Relaxed structures from a DFT study of one Mg atom on free-standing graphene with a divacancy whose 4 rim atoms are replaced by N

They can include metastable forms and reference structures, such as a clean host or a free molecule. Learned potentials proposed many of the starting structures, and made any amorphous part.

A slab (C66MgN4), relaxed in r2SCAN+rVV10:
71
Lattice="14.7285 0 0 -7.3642 12.7552 0 0 0 14" pbc="T T F"
C 3.096 2.529 6.942
C 0.64 3.947 6.942
C 3.087 3.935 6.932
C 1.862 4.642 6.932
C 4.315 4.617 6.945
C 1.839 6.046 6.943
C 9.218 0.341 7.017
C 11.702 0.279 7.043
C 4.288 0.382 6.98
C 6.748 0.357 6.993
N 1.89 0.468 6.99
C 11.746 1.722 7.021
C 1.891 1.828 6.958
C 4.314 1.797 6.958
C 6.771 1.77 6.983
C 9.245 1.758 7.011
N -0.542 1.873 6.99
C 10.496 2.443 7.013
C 5.545 2.487 6.962
C 8.011 2.469 6.994
C 12.973 2.48 6.997
C 0.636 2.553 6.958
C -1.815 3.906 6.98
C 5.541 3.902 6.959
C 8.001 3.883 6.992
C 10.464 3.869 7.004
C -0.603 4.635 6.957
C 6.768 4.595 6.98
C 9.23 4.582 7.002
C 11.678 4.601 6.993
C -3.067 6.023 6.994
C -0.621 6.047 6.961
C 4.297 6.022 6.961
C 6.755 6.005 6.994
C 9.216 6.006 7.009
C 3.065 6.734 6.96
C 5.523 6.709 6.989
C 7.982 6.709 7.014
C 10.429 6.732 7.009
C -1.854 6.75 6.982
C 0.606 6.751 6.957
C 3.047 8.139 6.988
C 5.499 8.113 7.017
C 7.964 8.12 7.032
C -4.316 8.154 7.017
C -1.869 8.174 6.993
C 0.594 8.16 6.977
C 4.275 8.82 7.016
C 6.721 8.809 7.04
C 9.176 8.85 7.034
C -3.103 8.887 7.009
C -0.64 8.872 6.989
C 1.821 8.854 6.992
C 4.266 10.226 7.039
C -5.612 10.276 7.043
C -3.134 10.312 7.011
C -0.649 10.286 6.999
C 1.817 10.268 7.011
C -4.384 11.034 7.021
C -1.884 10.998 7.002
C 0.591 10.985 7.006
C 3.048 10.959 7.031
C -1.856 12.415 6.992
C 0.614 12.399 7.008
C 3.074 12.373 7.033
C -4.341 12.477 6.997
Mg -0.001 0.001 7.068
C 6.726 10.202 7.062
C 5.47 10.927 7.061
N 7.903 10.883 7.067
N 5.471 12.287 7.067

A slab (C66MgN4), relaxed in r2SCAN+rVV10:
71
Lattice="14.7285 0 0 -7.3642 12.7552 0 0 0 14" pbc="T T F"
Mg -0.001 0 6.862
C 11.703 0.278 7.012
N 1.89 0.469 6.989
C 11.746 1.721 7.011
C 1.892 1.829 7.025
N -0.541 1.873 6.98
C 10.496 2.443 7.033
C 12.974 2.48 7.007
C 0.636 2.554 7.022
C -1.815 3.906 7.038
C 10.464 3.868 7.036
C 9.231 4.582 7.045
C 11.678 4.601 7.04
C 9.216 6.005 7.043
C 10.429 6.732 7.043
C 7.964 8.12 7.037
C -4.316 8.154 7.043
C 6.721 8.809 7.045
C 9.176 8.85 7.027
C 6.726 10.202 7.006
C -5.612 10.275 7.005
C 5.47 10.927 7.014
N 7.903 10.883 6.968
C -4.385 11.034 7.024
N 5.471 12.286 6.972
C -4.342 12.477 7.025
C 9.217 0.34 7.07
C 4.287 0.382 7.06
C 6.748 0.356 7.085
C 4.314 1.797 7.068
C 6.771 1.77 7.076
C 9.245 1.757 7.053
C 3.096 2.53 7.065
C 5.545 2.487 7.079
C 8.011 2.469 7.064
C 0.641 3.948 7.066
C 3.087 3.935 7.094
C 5.541 3.902 7.089
C 8.001 3.883 7.059
C -0.603 4.636 7.064
C 1.863 4.643 7.1
C 4.315 4.617 7.106
C 6.768 4.595 7.076
C -3.067 6.023 7.051
C -0.621 6.047 7.091
C 1.839 6.047 7.127
C 4.297 6.022 7.12
C 6.755 6.005 7.075
C 3.065 6.734 7.136
C 5.523 6.71 7.099
C 7.982 6.709 7.051
C -1.854 6.75 7.077
C 0.606 6.751 7.123
C 3.047 8.139 7.136
C 5.499 8.114 7.087
C -1.869 8.174 7.089
C 0.593 8.161 7.134
C 4.275 8.821 7.106
C -3.103 8.887 7.063
C -0.64 8.872 7.117
C 1.82 8.854 7.138
C 4.266 10.226 7.073
C -3.135 10.312 7.06
C -0.65 10.286 7.111
C 1.817 10.269 7.119
C -1.885 10.998 7.086
C 0.59 10.986 7.113
C 3.048 10.959 7.086
C -1.857 12.415 7.08
C 0.613 12.399 7.092
C 3.074 12.373 7.059

A slab (C66N4), relaxed in r2SCAN+rVV10:
70
Lattice="14.7285 0 0 -7.3642 12.7552 0 0 0 14" pbc="T T F"
N 7.929 10.952 6.832
N 5.494 12.358 6.838
C 11.711 0.303 6.931
C 4.285 8.874 6.948
C 6.741 8.869 6.93
C -5.62 10.309 6.924
C 4.284 10.287 6.921
C 6.784 10.293 6.86
C 3.059 10.995 6.938
C 5.495 11.037 6.859
C 4.284 0.405 7.047
C 6.75 0.383 7.009
C 9.217 0.369 6.983
C 6.769 1.799 7.022
C 9.242 1.78 7
C 11.74 1.752 7.008
C 5.541 2.514 7.039
C 8.008 2.494 7.014
C 10.502 2.467 7.012
C 3.076 3.937 7.049
C 5.535 3.923 7.03
C 7.998 3.912 7.018
C 10.467 3.901 7.025
C 1.845 4.647 7.044
C 4.301 4.635 7.028
C 6.768 4.623 7.016
C 9.231 4.613 7.016
C 11.676 4.628 7.028
C 6.757 6.04 6.995
C 9.213 6.034 7.001
C -3.07 6.052 7.013
C -0.62 6.07 7.024
C 1.837 6.057 7.015
C 4.294 6.051 7.003
C 7.98 6.74 6.982
C -1.853 6.776 7.009
C 0.603 6.77 7.008
C 3.066 6.76 6.995
C 5.524 6.753 6.984
C 10.431 6.758 6.999
C -4.315 8.183 6.982
C -1.871 8.197 6.992
C 0.593 8.188 6.988
C 3.059 8.175 6.97
C 5.516 8.163 6.954
C 7.965 8.162 6.951
C -3.106 8.91 6.983
C -0.637 8.898 6.988
C 1.825 8.887 6.97
C 9.178 8.883 6.954
C -3.141 10.344 6.992
C -0.647 10.316 6.988
C 1.82 10.296 6.96
C -1.882 11.03 7.002
C 0.592 11.011 6.978
C -4.38 11.059 6.994
C -1.857 12.441 7.016
C 0.611 12.428 6.989
C 3.077 12.405 6.951
C 1.865 1.773 7.138
C 4.302 1.816 7.059
C 0.577 2.517 7.139
C 3.077 2.523 7.075
C 12.981 2.501 7.079
C -1.817 3.928 7.053
C 0.62 3.941 7.071
C -0.605 4.648 7.054
C -4.351 12.508 7.069
N 1.867 0.452 7.161
N -0.568 1.858 7.168
